Relaxed structures from a DFT study of a free-standing (-101) film of 8 cation layers cut from monoclinic (P21/c) ZrO2; with 2 × (O replaced by 2 F) on each face per 35 Å² cell

They can include metastable forms, forms that only their symmetry keeps from distorting, and reference structures, such as a clean host or a free molecule. Many lattices were held, and may come from another functional. Learned potentials proposed many of the starting structures, and made any amorphous part.

A film (8 F, 28 O and 16 Zr atoms), relaxed in r2SCAN+rVV10:
52
Lattice="5.2336 0 0 0 6.7597 0 0 0 32.2" pbc="T T F"
F 2.513 2.656 7.004
F 4.172 6.056 8.028
F 1.617 4.815 8.336
Zr 2.321 2.859 8.881
O 1.508 0.936 9.182
F 3.936 1.514 9.343
Zr 2.817 6.143 9.371
O 3.47 4.166 9.968
O 0.814 3.094 10.233
Zr 0.27 1.121 10.866
O 1.244 5.872 11.034
O 3.936 6.393 11.161
Zr 4.978 4.389 11.371
O 4.349 2.431 12.025
O 1.73 1.321 12.247
Zr 2.378 6.114 12.853
O 1.338 4.126 13.002
O 3.877 4.635 13.221
Zr 2.838 2.635 13.385
O 3.484 0.665 14.01
O 0.864 6.318 14.208
Zr 0.219 4.358 14.84
O 1.263 2.371 14.996
O 3.959 2.863 15.218
Zr 5.005 0.872 15.367
O 4.366 5.67 16.01
O 1.748 4.564 16.191
Zr 2.388 2.602 16.833
O 1.342 0.61 16.982
O 3.88 1.102 17.204
Zr 2.836 5.875 17.36
O 3.482 3.915 17.991
O 0.868 2.807 18.19
Zr 0.221 0.837 18.816
O 1.26 5.598 18.979
O 3.955 6.107 19.198
Zr 4.994 4.118 19.347
O 4.346 2.153 19.953
O 1.73 1.042 20.177
Zr 2.361 5.844 20.829
O 1.319 3.84 21.039
O 3.861 4.361 21.166
Zr 2.887 2.353 21.335
O 3.432 0.379 21.966
O 0.854 6.066 22.234
Zr 0.201 4.09 22.83
F 1.32 1.959 22.857
O 4.125 2.538 23.018
Zr 4.938 0.614 23.319
F 4.234 5.418 23.865
F 1.555 4.177 24.173
F 5.131 0.818 25.196

A film (8 F, 28 O and 16 Zr atoms), relaxed in r2SCAN+rVV10:
52
Lattice="5.2336 0 0 0 6.7597 0 0 0 32.2" pbc="T T F"
F 2.377 2.456 7.004
F 2.211 4.751 8.314
Zr 2.344 2.627 8.893
O 1.386 0.832 9.114
F 4.691 5.38 9.201
O 3.82 1.318 9.43
Zr 2.83 6.225 9.597
O 0.726 3.07 10.121
F 3.164 3.942 10.489
Zr 0.184 1.093 10.85
O 1.33 5.889 11.064
Zr 5.089 4.375 11.399
O 3.969 6.324 11.389
O 4.489 2.416 12.141
O 1.833 1.342 12.155
Zr 2.413 6.134 12.934
O 1.331 4.152 12.985
O 3.874 4.602 13.274
Zr 2.843 2.635 13.377
O 3.418 0.689 14.118
O 0.795 6.354 14.175
Zr 0.197 4.378 14.854
O 1.267 2.406 14.986
O 3.97 2.877 15.256
Zr 5.019 0.905 15.397
O 4.402 5.689 16.063
O 1.783 4.607 16.157
Zr 2.397 2.637 16.831
O 1.343 0.648 16.98
O 3.873 1.128 17.228
Zr 2.833 5.905 17.37
O 3.453 3.943 18.022
O 0.842 2.849 18.163
Zr 0.217 0.875 18.821
O 1.259 5.636 18.977
O 3.959 6.139 19.21
Zr 4.996 4.154 19.349
O 4.364 2.187 19.974
O 1.746 1.085 20.161
Zr 2.362 5.883 20.829
O 1.318 3.879 21.034
O 3.857 4.396 21.172
Zr 2.886 2.392 21.338
O 3.417 0.417 21.979
O 0.839 6.11 22.217
Zr 0.196 4.13 22.825
F 1.314 2 22.852
O 4.122 2.576 23.024
Zr 4.935 0.653 23.32
F 4.241 5.456 23.873
F 1.569 4.227 24.15
F 5.143 0.858 25.196

A film (8 F, 28 O and 16 Zr atoms), relaxed in r2SCAN+rVV10:
52
Lattice="5.2336 0 0 0 6.7597 0 0 0 32.2" pbc="T T F"
F 2.373 2.447 7.004
F 2.204 4.74 8.315
Zr 2.338 2.616 8.893
O 1.379 0.822 9.111
F 4.683 5.368 9.201
O 3.814 1.306 9.43
Zr 2.823 6.214 9.596
O 0.717 3.058 10.119
F 3.158 3.927 10.491
Zr 0.178 1.08 10.849
O 1.322 5.878 11.06
Zr 5.084 4.363 11.398
O 3.962 6.311 11.39
O 1.836 1.329 12.147
O 4.489 2.4 12.145
Zr 2.408 6.12 12.934
O 1.329 4.141 12.975
O 3.869 4.586 13.275
Zr 2.834 2.62 13.372
O 3.397 0.67 14.135
O 0.77 6.344 14.153
Zr 0.191 4.367 14.847
O 1.258 2.399 14.965
O 3.967 2.86 15.255
Zr 5.023 0.889 15.398
O 1.812 4.605 16.11
O 4.43 5.665 16.093
Zr 2.406 2.62 16.804
O 1.35 0.65 16.946
O 3.874 1.111 17.237
Zr 2.807 5.903 17.355
O 3.386 3.925 18.049
O 0.779 2.84 18.064
Zr 0.218 0.89 18.83
O 1.252 5.684 18.927
O 3.946 6.129 19.226
Zr 5.024 4.15 19.267
O 1.873 1.112 20.056
O 4.455 2.182 20.057
O 1.345 3.96 20.811
Zr 2.468 5.908 20.804
O 3.938 4.393 21.141
Zr 2.795 2.431 21.352
F 0.54 6.346 21.706
O 3.334 0.454 22.082
Zr 0.206 4.057 22.604
O 1.198 2.207 22.771
F 2.065 4.907 22.999
O 3.997 2.69 23.09
Zr 4.955 0.896 23.307
F 4.821 5.532 23.885
F 4.995 1.065 25.196
